Relaxed point defects in InFeGaO4 (P2/m)

Each is one defect in a periodic cell, named by the atoms that it adds and removes. Nearby atoms may have rearranged, and its site needn't be the most stable one. Unless it was free, the lattice is the bulk crystal's, which may come from another functional.

One interstitial O atom (Fe8Ga8In8O33), relaxed in r2SCAN+U with the lattice free:
57
Lattice="3.8839 -0.0037 8.5798 -1.9631 -6.6766 8.5906 1.9896 -6.6928 -8.5967" pbc="T T T"
O 2.14 -6.651 -5.31
Fe 1.986 -6.58 -3.015
O 1.935 -10.043 -1.015
O 1.937 -6.605 -0.961
O 1.928 -3.405 -1.045
In 2.949 -8.335 -0.085
In 2.887 -5.025 0.303
O 3.999 -6.772 0.963
O 0.913 -11.703 1.061
O 1.009 -8.33 1.083
O 0.758 -4.983 1.095
O 0.994 -1.654 1.076
O 2.815 -5.12 2.762
O 2.864 -11.608 2.941
Ga 1.035 -11.64 3.007
Fe 4.04 -10.025 2.98
Ga 1.06 -8.368 2.982
Fe 4.005 -6.764 3.02
Ga 1 -5.052 3.024
Ga 1.054 -1.633 3.025
Fe 3.841 -3.379 3.083
O 0.165 -9.984 3.266
O 2.872 -8.381 3.347
O 0.1 -6.754 3.317
O 0.181 -3.314 3.325
O 2.884 -1.638 3.377
O 4.092 -4.125 5.004
O 1.103 -5.168 5.106
O 1.134 -11.566 5.156
O 1.102 -1.588 5.226
O 3.909 -10.029 5.279
O 3.869 -6.81 5.292
O -1.126 -8.447 5.383
O 1.201 -8.381 5.364
Fe -0.087 -10.008 5.543
Ga 3.006 -8.42 5.535
Fe -0.091 -6.847 5.51
Ga 2.944 -1.382 5.469
Fe 0.106 -3.333 5.572
Ga 2.881 -11.503 5.738
Ga 2.879 -5.255 5.66
O 2.903 -1.627 7.396
O 2.99 -8.373 7.475
O -0.047 -6.635 7.481
O 2.849 -5.032 7.491
O 2.869 -11.641 7.58
In 0.97 -8.356 8.5
In 3.867 -3.309 8.506
In 3.885 -10.002 8.634
In 3.873 -6.69 8.578
In 0.934 -4.982 8.693
O 1.928 -6.715 9.518
O 1.989 -3.271 9.514
O 1.951 -9.931 9.591
Fe 1.921 -6.554 11.577
O 1.787 -6.29 13.805
In 1.911 -6.675 17.138
